Relaxed structures: WMoGe4

Films of WMoGe4 with (110) faces were cut to different thicknesses. Each has the bulk's composition, and bare surfaces. The in-plane lattice was held at the bulk's, and all atoms relaxed.

WMoGe4 (P4/mmm), relaxed in r2SCAN:
{"group": "P4/mmm", "cell": {"a": 3.321, "c": 8.185}, "sites": [["Ge", "2g", 0, 0, 0.3385], ["Ge", "2h", 0.5, 0.5, 0.1625], ["Mo", "1d", 0.5, 0.5, 0.5], ["W", "1a", 0, 0, 0]]}

The (110) surface of WMoGe4 (P4/mmm), 4.7 Å film, relaxed in r2SCAN:
12
Lattice="8.1856 0 0 0 4.6966 0 0 0 15.3334" pbc="T T F"
Ge 1.449 0 6.13
Ge 6.737 0 6.13
Mo 4.093 0 6.543
Ge 2.74 2.348 6.548
Ge 5.446 2.348 6.548
W 0 2.348 7
W 0 0 8.334
Ge 2.74 0 8.786
Ge 5.446 0 8.786
Mo 4.093 2.348 8.79
Ge 1.449 2.348 9.204
Ge 6.737 2.348 9.204

The (110) surface of WMoGe4 (P4/mmm), 4.7 Å film, relaxed in PBEsol:
12
Lattice="8.1944 0 0 0 4.6669 0 0 0 15.3334" pbc="T T F"
Ge 1.455 0 6.142
Ge 6.739 0 6.142
Mo 4.097 0 6.553
Ge 2.741 2.333 6.552
Ge 5.453 2.333 6.552
W 0 2.333 6.996
W 0 0 8.338
Ge 2.741 0 8.781
Ge 5.453 0 8.781
Mo 4.097 2.333 8.781
Ge 1.455 2.333 9.192
Ge 6.739 2.333 9.192

The (110) surface of WMoGe4 (P4/mmm), 7.0 Å film, relaxed in r2SCAN:
18
Lattice="8.1856 0 0 0 4.6966 0 0 0 17.6669" pbc="T T F"
Ge 1.28 0 6.373
Ge 6.905 0 6.373
Ge 2.81 2.348 6.408
Ge 5.376 2.348 6.408
Mo 4.093 0 6.672
W 0 2.348 6.706
W 0 0 8.833
Ge 2.737 0 8.833
Ge 5.449 0 8.833
Ge 1.381 2.348 8.833
Mo 4.093 2.348 8.833
Ge 6.805 2.348 8.833
Mo 4.093 0 10.995
W 0 2.348 10.961
Ge 1.28 0 11.294
Ge 6.905 0 11.294
Ge 2.81 2.348 11.258
Ge 5.376 2.348 11.258

The (110) surface of WMoGe4 (P4/mmm), 7.0 Å film, relaxed in PBEsol:
18
Lattice="8.1944 0 0 0 4.6669 0 0 0 17.6669" pbc="T T F"
Ge 1.295 0 6.386
Ge 6.899 0 6.386
Ge 2.8 2.333 6.427
Ge 5.394 2.333 6.427
Mo 4.097 0 6.68
W 0 2.333 6.715
W 0 0 8.833
Ge 2.738 0 8.833
Ge 5.456 0 8.833
Ge 1.388 2.333 8.833
Mo 4.097 2.333 8.833
Ge 6.806 2.333 8.833
Mo 4.097 0 10.987
W 0 2.333 10.952
Ge 2.8 2.333 11.24
Ge 5.394 2.333 11.24
Ge 1.295 0 11.281
Ge 6.899 0 11.281

The (110) surface of WMoGe4 (P4/mmm), 9.3 Å film, relaxed in r2SCAN:
24
Lattice="8.1856 0 0 0 4.6966 0 0 0 20.0003" pbc="T T F"
Ge 1.277 0 6.372
Ge 6.909 0 6.372
Ge 2.812 2.348 6.416
Ge 5.374 2.348 6.416
Mo 4.093 0 6.616
W 0 2.348 6.655
Ge 2.752 0 8.791
Ge 5.433 0 8.791
Ge 1.361 2.348 8.817
Ge 6.825 2.348 8.817
W 0 0 8.86
Mo 4.093 2.348 8.867
Mo 4.093 0 11.134
W 0 2.348 11.14
Ge 1.361 0 11.183
Ge 6.825 0 11.183
Ge 2.752 2.348 11.209
Ge 5.433 2.348 11.209
W 0 0 13.345
Mo 4.093 2.348 13.384
Ge 2.812 0 13.584
Ge 5.374 0 13.584
Ge 1.277 2.348 13.628
Ge 6.909 2.348 13.628

The (110) surface of WMoGe4 (P4/mmm), 9.3 Å film, relaxed in PBEsol:
24
Lattice="8.1944 0 0 0 4.6669 0 0 0 20.0003" pbc="T T F"
Ge 1.289 0 6.385
Ge 6.906 0 6.385
Ge 2.804 2.333 6.437
Ge 5.391 2.333 6.437
Mo 4.097 0 6.632
W 0 2.333 6.672
Ge 2.754 0 8.797
Ge 5.441 0 8.797
Ge 1.367 2.333 8.827
Ge 6.828 2.333 8.827
W 0 0 8.867
Mo 4.097 2.333 8.877
Mo 4.097 0 11.123
W 0 2.333 11.133
Ge 1.367 0 11.173
Ge 6.828 0 11.173
Ge 2.754 2.333 11.203
Ge 5.441 2.333 11.203
W 0 0 13.328
Mo 4.097 2.333 13.369
Ge 2.804 0 13.563
Ge 5.391 0 13.563
Ge 1.289 2.333 13.615
Ge 6.906 2.333 13.615

The (110) surface of WMoGe4 (P4/mmm), 11.7 Å film, relaxed in r2SCAN:
30
Lattice="8.1856 0 0 0 4.6966 0 0 0 22.3338" pbc="T T F"
Ge 1.275 0 6.368
Ge 6.911 0 6.368
Ge 2.817 2.348 6.411
Ge 5.369 2.348 6.411
Mo 4.093 0 6.623
W 0 2.348 6.651
Ge 2.751 0 8.784
Ge 5.435 0 8.784
Ge 1.361 2.348 8.8
Ge 6.824 2.348 8.8
W 0 0 8.866
Mo 4.093 2.348 8.874
Ge 1.346 0 11.167
Mo 4.093 0 11.167
Ge 6.84 0 11.167
W 0 2.348 11.167
Ge 2.764 2.348 11.167
Ge 5.422 2.348 11.167
W 0 0 13.468
Ge 2.751 0 13.55
Ge 5.435 0 13.55
Ge 1.361 2.348 13.534
Mo 4.093 2.348 13.46
Ge 6.824 2.348 13.534
Mo 4.093 0 15.711
W 0 2.348 15.683
Ge 2.817 2.348 15.923
Ge 5.369 2.348 15.923
Ge 1.275 0 15.965
Ge 6.911 0 15.965

The (110) surface of WMoGe4 (P4/mmm), 11.7 Å film, relaxed in PBEsol:
30
Lattice="8.1944 0 0 0 4.6669 0 0 0 22.3338" pbc="T T F"
Ge 1.289 0 6.39
Ge 6.905 0 6.39
Ge 2.806 2.333 6.436
Ge 5.388 2.333 6.436
Mo 4.097 0 6.644
W 0 2.333 6.674
Ge 2.753 0 8.797
Ge 5.441 0 8.797
Ge 1.366 2.333 8.816
Ge 6.828 2.333 8.816
W 0 0 8.88
Mo 4.097 2.333 8.889
Ge 1.352 0 11.167
Mo 4.097 0 11.167
Ge 6.842 0 11.167
W 0 2.333 11.167
Ge 2.766 2.333 11.167
Ge 5.428 2.333 11.167
Mo 4.097 2.333 13.445
W 0 0 13.454
Ge 2.753 0 13.536
Ge 5.441 0 13.536
Ge 1.366 2.333 13.518
Ge 6.828 2.333 13.518
Mo 4.097 0 15.69
W 0 2.333 15.659
Ge 1.289 0 15.944
Ge 6.905 0 15.944
Ge 2.806 2.333 15.898
Ge 5.388 2.333 15.898
